Relaxed structures from a DFT study of the reaction Al(CH3)3(g) → Al(CH3)2* + CH3* (dissociative adsorption; Al(CH3)2 goes to the C atom and CH3 to the Si atom) at two bonded surface atoms (bare Si and bare C) on otherwise H-covered 4H-SiC(11-20)

They can include metastable forms and reference structures, such as a clean host or a free molecule. Learned potentials proposed many of the starting structures, and made any amorphous part.

A slab (AlC43H39Si40), relaxed in r2SCAN+rVV10 with the first 32 atoms held:
123
Lattice="10.6518 0 0 0 10.0684 0 0 0 25" pbc="T T F"
H 0.185 2.021 6
H 5.511 2.021 6
H 3.736 4.538 6
H 9.062 4.538 6
H 1.59 7.055 6
H 6.916 7.055 6
H 3.365 9.572 6
H 8.691 9.572 6
H 3.172 2.25 6.335
H 8.498 2.25 6.335
H 1.397 4.767 6.335
H 6.723 4.767 6.335
H 3.929 7.284 6.335
H 9.255 7.284 6.335
H 0.379 9.801 6.335
H 5.704 9.801 6.335
Si 2.663 0 7.217
Si 7.989 0 7.217
C 2.663 1.89 7.217
C 7.989 1.89 7.217
Si 0.888 2.517 7.217
Si 6.213 2.517 7.217
C 0.888 4.407 7.217
C 6.213 4.407 7.217
Si 4.438 5.034 7.217
Si 9.764 5.034 7.217
C 4.438 6.924 7.217
C 9.764 6.924 7.217
Si 0.888 7.551 7.217
Si 6.213 7.551 7.217
C 0.888 9.441 7.217
C 6.213 9.441 7.217
Si 5.317 0.003 8.74
Si 10.641 0.004 8.739
C 0 1.895 8.744
C 5.324 1.894 8.743
Si 3.555 2.517 8.74
Si 8.88 2.522 8.739
C 3.551 4.399 8.748
C 8.883 4.402 8.743
Si 1.78 5.038 8.741
Si 7.112 5.038 8.736
C 1.775 6.929 8.744
C 7.102 6.929 8.743
Si 3.545 7.555 8.737
Si 8.871 7.555 8.74
C 3.546 9.435 8.744
C 8.871 9.436 8.746
Si 2.655 0.001 10.276
Si 7.982 0.003 10.28
C 2.663 1.894 10.277
C 7.99 1.895 10.275
Si 0.888 2.52 10.281
Si 6.218 2.526 10.274
C 0.891 4.407 10.276
C 6.231 4.412 10.266
Si 4.46 5.035 10.265
Si 9.765 5.037 10.281
C 4.437 6.926 10.274
C 9.761 6.93 10.277
Si 0.88 7.554 10.278
Si 6.215 7.553 10.282
C 0.88 9.44 10.275
C 6.208 9.439 10.274
Si 5.32 0 11.811
Si 10.639 0.002 11.813
C 5.324 1.883 11.814
C 10.648 1.89 11.817
Si 3.559 2.507 11.813
Si 8.881 2.527 11.81
C 3.532 4.395 11.836
C 8.884 4.403 11.817
Si 1.768 5.042 11.817
Si 7.112 5.036 11.849
C 1.774 6.927 11.816
C 7.103 6.932 11.821
Si 3.536 7.563 11.799
Si 8.869 7.556 11.816
C 3.547 9.436 11.81
C 8.87 9.44 11.821
Si 4.631 5.1 13.14
Si 2.651 0 13.335
Si 7.974 0.023 13.344
C 2.641 1.873 13.318
C 7.965 1.894 13.323
Si 0.889 2.522 13.341
Si 6.255 2.611 13.278
C 0.862 4.386 13.317
C 6.22 4.404 13.311
C 4.461 6.918 13.306
C 9.777 6.916 13.324
Si 0.874 7.555 13.341
C 0.905 9.416 13.313
C 6.23 9.426 13.318
Si 9.757 5.041 13.355
Si 6.23 7.562 13.36
H 3.141 2.215 14.23
H 8.465 2.28 14.219
H 1.371 4.74 14.225
H 3.935 7.213 14.22
H 9.268 7.287 14.222
H 0.396 9.767 14.221
H 5.715 9.777 14.224
H 5.507 2.066 14.524
H 0.204 2.053 14.582
H 9.096 4.567 14.597
H 1.575 7.088 14.575
H 6.897 7.118 14.613
H 3.346 9.59 14.562
H 8.662 9.631 14.585
H 3.646 4.197 14.667
C 4.05 4.372 15.695
H 4.631 5.298 15.716
Al 5.19 2.805 16.221
H 7.493 3.943 16.201
H 3.137 4.537 16.279
H 3.201 1.136 16.518
H 4.735 0.311 16.784
H 7.656 2.283 16.789
C 7.017 3.171 16.811
C 4.207 1.258 16.928
H 7.025 3.53 17.847
H 4.091 1.383 18.011

A slab (AlC43H39Si40), relaxed in r2SCAN+rVV10 with the first 32 atoms held:
123
Lattice="10.6518 0 0 0 10.0684 0 0 0 25" pbc="T T F"
H 0.185 2.021 6
H 5.511 2.021 6
H 3.736 4.538 6
H 9.062 4.538 6
H 1.59 7.055 6
H 6.916 7.055 6
H 3.365 9.572 6
H 8.691 9.572 6
H 3.172 2.25 6.335
H 8.498 2.25 6.335
H 1.397 4.767 6.335
H 6.723 4.767 6.335
H 3.929 7.284 6.335
H 9.255 7.284 6.335
H 0.379 9.801 6.335
H 5.704 9.801 6.335
Si 2.663 0 7.217
Si 7.989 0 7.217
C 2.663 1.89 7.217
C 7.989 1.89 7.217
Si 0.888 2.517 7.217
Si 6.213 2.517 7.217
C 0.888 4.407 7.217
C 6.213 4.407 7.217
Si 4.438 5.034 7.217
Si 9.764 5.034 7.217
C 4.438 6.924 7.217
C 9.764 6.924 7.217
Si 0.888 7.551 7.217
Si 6.213 7.551 7.217
C 0.888 9.441 7.217
C 6.213 9.441 7.217
Si 5.318 0.005 8.738
Si 10.641 0.004 8.739
C -0.001 1.895 8.743
C 5.325 1.895 8.742
Si 3.556 2.515 8.74
Si 8.88 2.521 8.741
C 3.55 4.398 8.747
C 8.883 4.402 8.743
Si 1.778 5.039 8.742
Si 7.114 5.036 8.738
C 1.775 6.929 8.745
C 7.102 6.928 8.743
Si 3.544 7.556 8.736
Si 8.872 7.556 8.74
C 3.546 9.436 8.745
C 8.872 9.436 8.745
Si 2.653 0.003 10.276
Si 7.984 0.004 10.28
C 2.662 1.895 10.275
C 7.991 1.895 10.276
Si 0.888 2.519 10.281
Si 6.218 2.522 10.281
C 0.888 4.407 10.277
C 6.233 4.411 10.27
Si 4.462 5.036 10.257
Si 9.762 5.036 10.283
C 4.436 6.928 10.275
C 9.759 6.929 10.278
Si 0.878 7.555 10.278
Si 6.214 7.555 10.277
C 0.88 9.441 10.275
C 6.208 9.438 10.271
Si 5.319 0.007 11.805
Si 10.641 0.004 11.814
C 5.326 1.883 11.811
C 10.65 1.892 11.817
Si 3.563 2.501 11.812
Si 8.879 2.523 11.817
C 3.524 4.39 11.828
C 8.885 4.402 11.821
Si 1.762 5.043 11.817
C 1.77 6.929 11.818
C 7.104 6.93 11.821
Si 3.527 7.57 11.796
Si 8.874 7.559 11.818
C 3.545 9.441 11.815
C 8.872 9.439 11.819
Si 7.113 5.032 11.857
Si 4.656 5.106 13.075
Si 2.653 0.012 13.345
Si 7.979 0.024 13.344
C 2.647 1.887 13.324
C 7.967 1.889 13.319
Si 0.892 2.524 13.342
Si 6.223 2.566 13.341
C 0.864 4.388 13.32
C 6.21 4.387 13.316
C 4.46 6.914 13.301
C 9.775 6.917 13.328
Si 0.873 7.56 13.347
Si 6.21 7.579 13.322
C 0.907 9.422 13.316
C 6.231 9.426 13.313
Si 9.758 5.041 13.361
H 3.166 2.255 14.219
H 8.467 2.264 14.22
H 1.382 4.738 14.225
H 3.945 7.191 14.229
H 9.275 7.285 14.233
H 0.394 9.77 14.223
H 5.717 9.778 14.215
H 0.205 2.054 14.579
H 5.528 2.059 14.562
H 9.086 4.559 14.593
H 1.575 7.092 14.579
H 6.913 7.093 14.575
H 3.345 9.603 14.575
H 8.662 9.612 14.58
H 4.45 5.684 16.193
H 4.826 8.987 16.245
H 5.86 4.621 16.279
H 6.434 9.697 16.448
H 8.98 6.019 16.484
Al 6.608 7.09 16.534
H 9.109 7.782 16.594
C 5.418 5.534 16.685
C 5.789 8.866 16.75
C 8.527 6.913 16.919
H 5.19 5.345 17.741
H 5.584 9.014 17.818
H 8.672 6.837 18.004
